Relaxed structures from a DFT study of these cases:
- an N vacancy with added 2 H near the interface of SiO2 on GaN(1-100)
- an N vacancy near the interface of SiO2 on GaN(1-100)

They can include metastable forms and reference structures, such as a clean host or a free molecule. Learned potentials proposed many of the starting structures, and made any amorphous part.

A periodic cell (Ga80H4N79O70Si35, charge +1), relaxed in HSE06:
268
Lattice="12.7344 0 0 0 10.3688 0 -0.7418 0.9081 25.2844" pbc="T T T"
N 10.848 4.699 0.534
Ga 10.869 2.723 0.628
N 4.545 4.824 0.612
Ga 1.366 8.037 0.608
N 10.822 9.884 0.646
N 1.432 10.025 0.593
Ga 1.37 2.788 0.665
N 7.683 4.612 0.727
N 1.355 4.743 0.67
Ga 10.904 7.93 0.658
Ga 7.711 8.008 0.69
Ga 4.564 2.87 0.785
Ga 4.52 8.041 0.769
N 4.591 10 0.812
Ga 7.7 2.692 0.938
N 7.668 9.972 0.903
Ga 12.493 0.236 1.487
Ga 12.459 5.428 1.503
N 12.487 2.184 1.575
Ga 6.129 5.425 1.646
Ga 9.291 5.369 1.595
Ga 2.94 5.475 1.572
N 9.31 7.315 1.634
N 12.523 7.38 1.594
Ga 9.313 0.208 1.716
Ga 2.958 0.279 1.671
N 2.95 2.23 1.666
N 9.364 2.151 1.738
N 2.898 7.416 1.659
N 6.125 7.366 1.669
Ga 6.115 0.263 1.817
N 6.079 2.202 1.823
Ga 12.485 2.831 3.409
N 2.944 4.818 3.421
N 12.479 4.793 3.37
Ga 12.502 8.02 3.419
N 12.497 9.982 3.37
Ga 9.336 2.829 3.522
Ga 2.938 2.862 3.48
N 6.12 4.809 3.49
N 9.309 4.781 3.451
Ga 2.919 8.032 3.48
Ga 6.129 8.008 3.499
Ga 9.316 7.984 3.461
N 9.32 9.939 3.523
N 2.938 9.99 3.484
Ga 6.117 2.86 3.59
N 6.12 9.956 3.595
Ga 1.326 0.263 4.348
Ga 1.332 5.444 4.328
Ga 10.915 5.434 4.345
Ga 7.735 0.241 4.435
Ga 10.931 0.239 4.363
Ga 4.514 0.262 4.43
N 1.332 2.218 4.369
N 4.506 2.216 4.444
N 7.738 2.2 4.445
N 10.932 2.195 4.405
Ga 7.727 5.437 4.391
Ga 4.515 5.456 4.384
N 1.332 7.394 4.395
N 4.517 7.399 4.405
N 7.727 7.381 4.415
N 10.924 7.383 4.379
Ga 1.339 2.861 6.196
Ga 4.527 2.868 6.249
Ga 10.911 2.854 6.219
N 1.342 4.816 6.185
N 4.529 4.82 6.23
N 7.726 4.81 6.237
N 10.906 4.809 6.2
Ga 1.347 8.042 6.219
Ga 4.529 8.042 6.234
Ga 7.725 8.035 6.244
Ga 10.915 8.033 6.209
N 1.341 9.999 6.197
N 10.915 9.988 6.212
Ga 7.732 2.857 6.256
N 4.526 9.992 6.25
N 7.726 9.986 6.264
Ga 2.93 0.275 7.115
Ga 6.121 0.268 7.14
Ga 9.326 0.265 7.129
Ga 12.497 0.267 7.119
N 2.926 2.228 7.13
N 12.493 2.22 7.138
Ga 2.926 5.465 7.121
Ga 6.127 5.461 7.135
Ga 9.325 5.455 7.132
Ga 12.494 5.459 7.113
N 6.132 2.226 7.157
N 9.326 2.222 7.172
N 2.937 7.414 7.155
N 6.12 7.41 7.168
N 9.33 7.405 7.151
N 12.498 7.408 7.16
Ga -0.249 2.879 8.947
Ga 2.949 2.886 8.938
N 2.95 10.013 8.946
Ga 6.136 2.881 8.973
Ga 9.309 2.878 8.994
N -0.242 4.829 8.966
N 2.927 4.837 8.969
N 6.131 4.835 8.987
N 9.325 4.828 8.99
Ga -0.225 8.047 8.995
Ga 9.34 8.05 8.981
Ga 2.947 8.063 8.991
Ga 6.112 8.058 9.001
N -0.238 10.008 8.968
N 6.119 10.008 8.971
N 9.308 10.009 8.973
N 1.348 2.241 9.833
Ga 10.892 10.646 9.84
Ga 1.383 10.651 9.828
N 4.544 2.235 9.86
N 10.906 2.236 9.915
N 7.715 2.265 9.947
Ga 1.337 5.512 9.88
Ga 4.521 5.491 9.872
Ga 7.724 5.463 9.881
Ga 10.925 5.477 9.885
N 1.385 7.444 9.934
N 7.74 7.411 9.879
N 10.914 7.418 9.941
Ga 4.527 10.643 9.882
Ga 7.7 10.673 9.855
N 4.515 7.438 9.963
Ga 1.397 2.946 11.6
Ga 4.545 2.903 11.655
Ga 10.884 2.892 11.729
N 1.309 4.903 11.721
N 4.525 4.858 11.686
Ga 7.753 8.11 11.658
N 1.395 10.028 11.682
N 4.503 10.011 11.699
N 7.687 10.043 11.663
N 10.899 10.031 11.723
Ga 7.684 2.89 11.799
N 10.894 4.826 11.766
N 7.761 4.851 11.782
Ga 1.091 8.079 11.814
Ga 4.486 8.071 11.827
Ga 11.186 8.054 11.821
Ga -0.209 10.729 12.283
N 2.944 2.277 12.496
Ga 9.344 5.637 12.498
N -0.184 2.217 12.555
N 9.31 2.219 12.633
Ga 6.101 5.454 12.648
N 6.2 7.399 12.582
Ga 9.274 10.654 12.572
N 6.085 2.202 12.732
Ga 2.938 5.496 12.662
N 9.371 7.539 12.708
Ga 6.09 10.599 12.652
Ga 2.952 10.658 12.687
Ga -0.237 5.239 12.832
N 3.028 7.42 13.085
H 9.337 2.467 13.621
O 11.915 6.73 13.731
Si 2.888 2.897 14.137
O 2.792 4.478 14.138
O 6.037 4.473 14.177
Si 6.246 8.016 14.23
O 5.989 9.59 14.168
O 9.082 9.897 14.183
H 2.824 10.303 14.161
Si 0.045 2.622 14.251
Si 5.77 2.91 14.343
O -0.262 4.171 14.317
Si 9.102 8.316 14.328
O 1.538 2.225 14.736
O 4.277 2.435 14.799
Si 3.514 7.516 14.848
O 5.098 7.096 14.904
O 7.704 7.673 14.854
O 11.743 1.663 15.051
O 10.117 5.415 15.203
Si 11.211 6.655 15.178
O 10.298 7.972 15.333
O 6.663 2.256 15.487
O 3.62 8.937 15.662
O 2.651 6.529 15.809
O 8.194 4.076 16.407
O -0.472 6.672 16.357
Si 11.501 1.999 16.628
Si 9.687 4.611 16.573
O 10.621 3.328 16.714
Si 7.412 2.721 16.829
O 8.321 1.432 17.096
O 0.197 2.348 17.261
Si 3.865 9.109 17.271
O 10.797 0.784 17.404
Si 2.736 6.368 17.444
O 0.417 8.942 17.538
Si -0.008 7.386 17.729
O 2.737 10.199 17.681
O 9.844 5.569 17.832
O 3.649 7.624 17.901
O 3.373 4.99 17.988
O 5.254 9.583 17.973
O 6.571 3.08 18.146
O 1.273 6.484 18.121
Si 9.376 0.931 18.183
Si 1.408 9.799 18.506
Si 0.526 2.293 18.847
O 11.512 7.357 18.774
O 8.95 9.895 18.779
O 1.769 3.223 19.123
Si 10.195 6.489 19.108
O 0.781 0.739 19.182
O 9.486 2.102 19.301
O 4.314 2.889 19.314
Si 3.154 3.99 19.257
O 8.898 7.392 19.4
Si 5.872 2.575 19.515
Si 5.596 9.85 19.563
O 6.1 1.003 19.708
O 12.006 2.841 19.692
O 1.845 8.789 19.662
Si 8.485 8.86 19.923
O 6.867 8.953 20.071
Si 10.675 2.269 20.398
O 10.587 5.603 20.386
O 4.246 9.666 20.463
O 3.126 4.763 20.667
O 6.467 3.289 20.843
Si 2.937 8.758 20.842
O 10.996 0.787 20.896
O 3.533 7.294 20.991
O 5.545 5.691 21.199
O 8.247 5.134 21.327
O 9.353 9.145 21.272
O 10.175 3.295 21.531
Si 3.953 5.855 21.497
Si 6.73 4.672 21.631
Si 9.825 4.872 21.596
O 12.014 8.9 21.836
Si 10.706 9.87 21.82
O 2.031 9.128 22.113
Si 0.567 9.246 22.798
O 10.366 5.48 23.009
O 3.531 5.728 23.07
O 0.299 10.833 23.109
O 6.649 4.657 23.249
O 10.516 10.459 23.304
O 2.603 0.882 23.835
O 8.188 11.027 23.827
O 5.403 11.059 23.883
O 8.264 6.582 23.978
O 5.617 6.831 24.143
Si 1.067 1.268 24.249
Si 9.855 6.405 24.233
O 0.56 8.4 24.166
Si 9.713 1.04 24.292
Si 6.878 5.861 24.289
Si 4.024 6.593 24.339
O 10.037 2.605 24.395
O 0.747 2.828 24.355
O 10.431 7.874 24.401
Si 6.835 1.149 24.544
Si 4.004 1.291 24.489
O 4.052 2.883 24.533
O 3.441 8.063 24.495
H 7.038 8.725 24.461
O 6.934 2.717 24.673
H 0.628 6.002 24.994

A periodic cell (Ga80H4N79O70Si35, net moment 1 μB), relaxed in HSE06:
268
Lattice="12.7344 0 0 0 10.3688 0 -0.7418 0.9081 25.2844" pbc="T T T"
N 10.849 4.709 0.526
Ga 10.869 2.732 0.631
N 4.546 4.832 0.608
Ga 1.365 8.044 0.608
N 1.433 10.032 0.588
Ga 1.37 2.794 0.666
N 7.684 4.619 0.724
N 1.355 4.749 0.666
Ga 10.903 7.939 0.66
Ga 7.71 8.015 0.689
N 10.82 9.894 0.65
Ga 4.564 2.877 0.784
Ga 4.52 8.048 0.77
N 4.592 10.007 0.807
Ga 7.7 2.699 0.938
N 7.667 9.98 0.899
Ga 12.493 0.242 1.491
Ga 12.46 5.434 1.504
N 12.487 2.191 1.572
Ga 6.13 5.431 1.648
Ga 9.292 5.376 1.595
Ga 2.94 5.481 1.573
N 9.309 7.321 1.629
N 12.523 7.386 1.589
Ga 9.31 0.216 1.72
Ga 2.959 0.285 1.671
N 2.95 2.236 1.661
N 9.363 2.159 1.736
N 2.898 7.422 1.654
N 6.126 7.372 1.664
Ga 6.115 0.27 1.818
N 6.079 2.208 1.819
Ga 12.484 2.834 3.411
N 2.943 4.82 3.414
N 9.307 4.784 3.445
N 12.478 4.796 3.364
Ga 12.501 8.023 3.419
N 12.496 9.985 3.364
Ga 9.333 2.832 3.525
Ga 2.937 2.865 3.481
N 6.118 4.812 3.485
Ga 2.918 8.035 3.48
Ga 6.127 8.011 3.5
Ga 9.313 7.987 3.461
N 9.316 9.942 3.519
N 2.937 9.993 3.477
Ga 6.116 2.863 3.591
N 6.118 9.96 3.589
Ga 1.326 0.264 4.349
Ga 1.33 5.445 4.329
Ga 10.913 5.435 4.346
Ga 7.733 0.243 4.439
Ga 10.929 0.24 4.364
Ga 4.511 0.263 4.432
N 1.332 2.22 4.362
N 4.505 2.217 4.438
N 7.735 2.201 4.439
N 10.93 2.196 4.398
Ga 7.725 5.439 4.393
Ga 4.514 5.457 4.385
N 1.331 7.395 4.386
N 4.515 7.401 4.398
N 7.724 7.382 4.409
N 10.92 7.384 4.368
Ga 1.337 2.857 6.198
Ga 10.907 2.85 6.221
N 1.34 4.812 6.176
N 4.527 4.816 6.222
N 7.721 4.807 6.229
N 10.902 4.805 6.191
Ga 1.344 8.04 6.219
Ga 4.525 8.04 6.235
Ga 7.72 8.033 6.246
Ga 10.909 8.031 6.206
N 1.338 9.996 6.185
N 4.522 9.99 6.243
N 10.911 9.985 6.201
Ga 4.523 2.864 6.252
Ga 7.729 2.853 6.259
N 7.723 9.983 6.258
Ga 2.924 0.269 7.122
Ga 6.117 0.261 7.143
Ga 9.326 0.259 7.136
Ga 12.493 0.26 7.121
N 2.924 2.224 7.123
N 12.49 2.215 7.125
Ga 9.321 5.45 7.134
Ga 2.923 5.46 7.123
Ga 6.123 5.455 7.137
Ga 12.491 5.452 7.113
N 2.935 7.409 7.145
N 9.324 7.399 7.139
N 12.493 7.4 7.139
N 6.128 2.22 7.151
N 9.321 2.217 7.162
N 6.116 7.404 7.162
Ga -0.253 2.865 8.947
Ga 2.94 2.872 8.944
N -0.243 9.994 8.945
N 2.937 10.008 8.939
Ga 6.13 2.868 8.977
Ga 9.31 2.863 8.997
N -0.245 4.817 8.953
N 2.926 4.824 8.957
N 6.126 4.823 8.978
N 9.318 4.815 8.979
Ga -0.237 8.039 8.98
Ga 6.104 8.049 9.005
Ga 9.335 8.049 8.978
Ga 2.939 8.062 8.992
N 6.113 9.997 8.964
N 9.312 10.004 8.965
N 1.342 2.232 9.82
N 4.539 2.219 9.855
N 7.709 2.25 9.939
N 10.903 2.227 9.898
Ga 7.72 5.449 9.879
Ga 1.335 5.493 9.879
Ga 4.515 5.477 9.873
Ga 10.923 5.459 9.883
N 1.374 7.424 9.9
N 7.733 7.397 9.871
N 10.903 7.399 9.915
Ga 1.352 10.64 9.859
Ga 4.514 10.624 9.883
Ga 10.916 10.633 9.875
Ga 7.702 10.656 9.852
N 4.507 7.424 9.96
Ga 1.358 2.891 11.61
Ga 10.915 2.837 11.733
Ga 4.529 2.88 11.657
N 4.525 4.835 11.679
N 1.317 4.879 11.708
Ga 7.748 8.094 11.656
N 1.383 10.012 11.653
N 4.504 9.989 11.694
N 7.678 10.024 11.655
N 10.9 10.021 11.694
Ga 7.687 2.867 11.799
N 7.757 4.831 11.773
N 10.894 4.796 11.751
Ga 1.033 8.104 11.759
Ga 4.481 8.053 11.838
Ga 11.164 8.072 11.797
N 2.932 2.25 12.491
Ga 9.351 5.616 12.475
Ga 9.296 10.621 12.545
N -0.192 2.185 12.563
N 9.308 2.192 12.618
Ga 6.098 5.431 12.643
N 6.202 7.375 12.586
Ga 6.085 10.577 12.647
N 6.081 2.182 12.729
Ga 2.933 5.475 12.663
N 9.365 7.515 12.697
Ga -0.206 10.541 12.692
Ga 2.915 10.616 12.664
Ga -0.234 5.236 12.802
N 3.074 7.382 13.108
H 9.343 2.43 13.608
O 11.915 6.726 13.708
Si 2.876 2.867 14.131
O 2.817 4.451 14.136
H 2.85 10.287 14.148
Si 0.031 2.639 14.232
O 6.032 4.449 14.175
Si 6.258 7.994 14.232
O 5.994 9.567 14.167
O 9.065 9.878 14.165
Si 5.757 2.886 14.338
O -0.218 4.204 14.308
Si 9.107 8.3 14.315
O 1.52 2.224 14.744
O 4.269 2.404 14.797
Si 3.54 7.491 14.847
O 5.126 7.081 14.943
O 7.716 7.652 14.856
O 11.672 1.798 15.092
O 10.146 5.397 15.205
Si 11.227 6.65 15.156
O 10.298 7.954 15.325
O 6.649 2.245 15.497
O 3.63 8.917 15.668
O 2.667 6.514 15.817
O -0.467 6.675 16.349
O 8.213 4.064 16.373
Si 9.685 4.644 16.585
Si 11.51 2.079 16.671
Si 7.419 2.727 16.816
O 10.647 3.409 16.88
O 8.332 1.445 17.109
O 0.228 2.376 17.285
Si 3.87 9.098 17.268
O 10.82 0.844 17.442
Si 2.734 6.368 17.445
O 0.416 8.947 17.544
Si -0.01 7.39 17.717
O 2.746 10.193 17.685
O 9.753 5.656 17.812
O 3.648 7.62 17.917
O 3.363 4.988 17.998
O 5.256 9.578 17.978
O 6.591 3.104 18.141
O 1.269 6.49 18.123
Si 9.389 0.959 18.199
Si 1.413 9.8 18.503
O 11.508 7.363 18.765
O 8.967 9.917 18.795
Si 0.539 2.294 18.868
Si 10.179 6.517 19.1
O 0.789 0.737 19.191
O 1.784 3.212 19.18
O 9.475 2.115 19.338
O 4.331 2.909 19.32
Si 3.16 3.998 19.27
Si 5.889 2.594 19.505
O 8.901 7.425 19.45
Si 5.596 9.868 19.561
O 6.105 1.02 19.693
O 12.017 2.844 19.711
O 1.85 8.792 19.666
Si 8.487 8.896 19.944
O 6.868 8.984 20.086
Si 10.681 2.283 20.413
O 10.582 5.598 20.356
O 4.247 9.691 20.468
O 3.138 4.781 20.675
O 6.482 3.3 20.84
Si 2.944 8.773 20.841
O 11.008 0.804 20.916
O 3.555 7.315 21.001
O 5.557 5.704 21.199
O 8.255 5.147 21.332
O 9.344 9.186 21.3
O 10.19 3.313 21.548
Si 3.966 5.872 21.5
Si 6.739 4.682 21.63
Si 9.835 4.889 21.588
O 12.012 8.909 21.841
Si 10.71 9.889 21.835
O 2.035 9.135 22.114
Si 0.571 9.254 22.797
O 10.38 5.512 22.993
O 3.538 5.739 23.07
O 0.306 10.842 23.104
O 6.651 4.662 23.247
O 10.53 10.472 23.322
O 2.605 0.893 23.831
O 8.192 11.037 23.825
O 5.405 11.069 23.879
O 8.266 6.585 23.97
O 5.622 6.838 24.138
Si 1.069 1.276 24.248
Si 9.857 6.419 24.228
O 0.563 8.408 24.164
Si 9.713 1.051 24.3
Si 6.881 5.866 24.288
Si 4.029 6.603 24.34
O 10.034 2.617 24.396
O 0.748 2.836 24.351
O 10.425 7.89 24.398
Si 6.837 1.157 24.543
Si 4.007 1.3 24.488
O 4.054 2.892 24.53
O 3.448 8.073 24.491
H 7.039 8.735 24.458
O 6.935 2.724 24.671
H 0.629 6.008 24.99

A periodic cell (Ga80H4N79O70Si35, charge -1), relaxed in HSE06:
268
Lattice="12.7344 0 0 0 10.3688 0 -0.7418 0.9081 25.2844" pbc="T T T"
N 10.879 4.712 0.424
Ga 10.895 2.737 0.593
N 4.564 4.856 0.634
Ga 10.922 7.944 0.642
Ga 1.385 8.06 0.608
N 10.842 9.899 0.639
N 1.456 10.052 0.596
Ga 1.394 2.81 0.683
N 7.698 4.628 0.698
N 1.386 4.764 0.669
Ga 7.725 8.033 0.68
Ga 4.584 2.9 0.805
Ga 4.541 8.075 0.794
N 4.613 10.031 0.817
Ga 7.721 2.714 0.939
N 7.687 10.003 0.893
Ga 12.51 0.254 1.492
Ga 9.322 5.379 1.546
Ga 12.472 5.439 1.473
N 12.502 2.204 1.569
Ga 2.957 5.498 1.597
N 9.326 7.327 1.605
N 12.539 7.392 1.576
Ga 9.336 0.228 1.712
Ga 2.979 0.302 1.686
N 9.393 2.172 1.719
N 2.972 2.252 1.678
Ga 6.158 5.445 1.656
N 2.914 7.44 1.663
N 6.148 7.388 1.669
Ga 6.138 0.286 1.827
N 6.104 2.225 1.829
N 12.494 4.806 3.345
Ga 12.501 2.843 3.413
N 2.962 4.83 3.431
N 9.332 4.793 3.412
Ga 9.329 7.99 3.445
Ga 12.52 8.026 3.412
N 12.517 9.992 3.362
Ga 9.359 2.841 3.517
Ga 2.958 2.875 3.502
N 6.14 4.821 3.49
Ga 2.937 8.046 3.492
Ga 6.145 8.02 3.507
N 9.335 9.949 3.509
N 2.96 10.004 3.488
Ga 6.139 2.873 3.607
N 6.137 9.97 3.595
Ga 1.343 5.45 4.34
Ga 10.931 5.439 4.341
N 10.935 7.388 4.347
Ga 10.948 0.246 4.365
Ga 1.345 0.272 4.361
Ga 7.755 0.25 4.446
N 1.347 2.228 4.371
N 7.764 2.21 4.442
N 10.95 2.203 4.399
Ga 7.754 5.442 4.394
Ga 4.536 5.463 4.406
N 1.349 7.401 4.383
N 4.535 7.409 4.406
N 7.743 7.387 4.397
Ga 4.533 0.271 4.453
N 4.527 2.226 4.454
Ga 1.356 2.861 6.218
Ga 10.927 2.854 6.232
N 1.356 4.815 6.186
N 4.547 4.819 6.239
N 7.746 4.808 6.23
N 10.921 4.808 6.187
Ga 1.37 8.04 6.221
Ga 7.727 8.033 6.239
Ga 10.92 8.031 6.187
N 1.362 9.999 6.193
N 10.931 9.988 6.196
Ga 4.544 2.866 6.278
Ga 7.754 2.855 6.274
Ga 4.545 8.04 6.253
N 4.542 9.992 6.261
N 7.74 9.986 6.261
Ga 9.345 0.264 7.143
Ga 12.513 0.266 7.127
N 2.94 2.222 7.143
N 12.509 2.22 7.141
Ga 12.504 5.446 7.14
N 9.331 7.395 7.101
N 12.508 7.396 7.098
Ga 2.944 0.267 7.151
Ga 6.14 0.26 7.17
N 6.152 2.219 7.165
N 9.347 2.22 7.175
Ga 9.345 5.445 7.158
Ga 2.939 5.458 7.152
Ga 6.151 5.451 7.164
N 2.956 7.41 7.158
N 6.133 7.403 7.17
Ga -0.238 8.03 8.923
Ga 9.322 8.043 8.934
N -0.223 9.994 8.944
Ga -0.235 2.873 8.976
Ga 2.956 2.866 8.978
Ga 6.156 2.862 9.004
Ga 9.337 2.864 9.027
N -0.234 4.817 8.978
N 2.941 4.817 8.982
N 6.157 4.817 8.996
N 9.345 4.808 8.997
Ga 6.121 8.034 9.032
Ga 2.967 8.051 9.024
N 2.955 10.002 8.969
N 6.138 9.986 8.987
N 9.335 10.004 8.962
N 1.371 7.398 9.849
N 10.892 7.378 9.794
N 1.357 2.236 9.863
N 4.559 2.199 9.869
N 10.931 2.248 9.941
Ga 7.762 5.431 9.94
Ga 1.343 5.464 9.942
Ga 4.54 5.46 9.904
N 7.751 7.386 9.86
Ga 1.366 10.644 9.885
Ga 4.541 10.604 9.922
Ga 7.735 10.643 9.882
Ga 10.934 10.66 9.875
N 7.736 2.233 9.951
Ga 10.932 5.438 9.975
N 4.531 7.412 10.002
Ga 0.842 8.098 11.603
Ga 11.066 8.056 11.616
Ga 1.364 2.915 11.672
Ga 4.546 2.861 11.677
N 4.557 4.81 11.696
Ga 7.83 8.049 11.66
N 1.373 9.954 11.665
N 4.537 9.955 11.735
N 7.736 9.997 11.682
N 10.916 10.019 11.668
Ga 7.726 2.865 11.816
Ga 10.98 2.88 11.811
N 7.798 4.807 11.795
N 10.961 4.835 11.845
N 1.323 4.903 11.79
Ga 4.562 8.011 11.923
N 2.946 2.206 12.509
N -0.149 2.066 12.623
N 9.348 2.183 12.648
N 6.313 7.355 12.636
N 9.453 7.454 12.608
Ga 9.338 10.614 12.588
N 6.107 2.155 12.721
Ga 6.151 5.406 12.659
Ga 2.979 5.461 12.729
Ga -0.217 10.441 12.669
Ga 2.926 10.556 12.688
Ga 6.135 10.555 12.664
Ga 9.378 5.47 12.801
Ga -0.225 5.492 13.049
N 3.32 7.29 13.259
H 9.356 2.463 13.629
O -0.121 9.017 13.919
Si 2.905 2.819 14.156
O 2.831 4.397 14.172
O 5.975 4.425 14.181
Si 9.358 8.186 14.234
O 6.174 9.567 14.195
O 9.373 9.781 14.182
H 2.824 10.228 14.172
Si 0.069 2.61 14.265
Si 5.771 2.854 14.323
O -0.27 4.15 14.331
Si 6.473 7.997 14.278
Si 12.196 7.565 14.526
O 9.34 5.055 14.59
O 1.554 2.199 14.8
O 4.299 2.335 14.804
Si 3.8 7.421 14.948
O 7.95 7.665 14.856
O 10.63 7.619 15.02
O 11.778 1.657 15.088
O 5.404 7.116 15.099
O 6.703 2.217 15.448
O 3.771 8.882 15.726
O 3.02 6.399 15.944
O 0.185 7.184 15.912
Si 9.342 4.664 16.142
O 10.257 3.345 16.334
Si 11.322 2.188 16.539
O 7.887 4.178 16.652
Si 7.238 2.732 16.875
O 8.172 1.483 17.233
O -0.124 2.781 17.3
O 9.799 5.727 17.282
Si 3.962 9.153 17.313
O 10.725 0.954 17.385
Si 0.172 7.514 17.484
Si 2.898 6.407 17.56
O 0.463 9.104 17.591
O 2.848 10.283 17.662
O 3.708 7.723 18.049
O 5.338 9.643 18.041
O 6.214 2.94 18.095
O 1.365 6.573 18.057
Si 9.343 1.067 18.211
O 3.531 5.094 18.263
O 11.567 7.24 18.328
Si 1.479 9.985 18.465
Si 10.181 6.484 18.65
Si 0.415 2.517 18.792
O 9.019 10.03 18.854
O 0.81 0.973 18.972
O 1.664 3.461 19.017
O 8.984 7.486 19.088
O 9.49 2.257 19.302
Si 3.104 4.002 19.382
O 4.13 2.769 19.502
Si 5.721 2.53 19.566
Si 5.668 9.823 19.637
O 1.863 9.067 19.713
Si 8.582 8.852 19.838
O 6.067 0.998 19.898
O 12.024 2.915 19.866
O 10.429 5.568 19.984
O 6.971 8.935 20.07
Si 10.627 2.378 20.446
O 4.357 9.522 20.564
O 6.398 3.395 20.766
O 3.047 4.654 20.856
O 3.281 7.218 20.929
Si 2.936 8.775 20.855
O 10.875 0.879 20.958
O 8.147 5.311 21.18
O 5.431 5.774 21.222
O 9.457 9.028 21.211
Si 9.745 5.043 21.355
O 10.075 3.462 21.505
Si 3.835 5.863 21.54
Si 6.668 4.773 21.554
O 12.076 8.981 21.788
Si 10.717 9.881 21.797
O 2.083 9.154 22.167
O 10.325 5.726 22.74
Si 0.598 9.296 22.796
O 3.464 5.794 23.125
O 0.315 10.88 23.117
O 6.678 4.692 23.178
O 10.512 10.414 23.305
O 2.623 0.924 23.841
O 8.204 11.06 23.819
O 5.42 11.101 23.881
O 8.257 6.616 23.951
Si 9.861 6.461 24.115
O 5.616 6.833 24.126
O 0.554 8.441 24.16
Si 9.74 1.039 24.28
Si 1.088 1.305 24.26
Si 6.884 5.87 24.255
O 10.09 2.599 24.366
O 0.773 2.865 24.364
Si 4.028 6.634 24.371
O 10.432 7.918 24.367
H 7.019 8.756 24.448
Si 6.855 1.188 24.539
Si 4.025 1.327 24.498
O 4.073 2.919 24.547
O 3.471 8.113 24.516
O 6.954 2.758 24.661
H 0.675 6.012 24.99
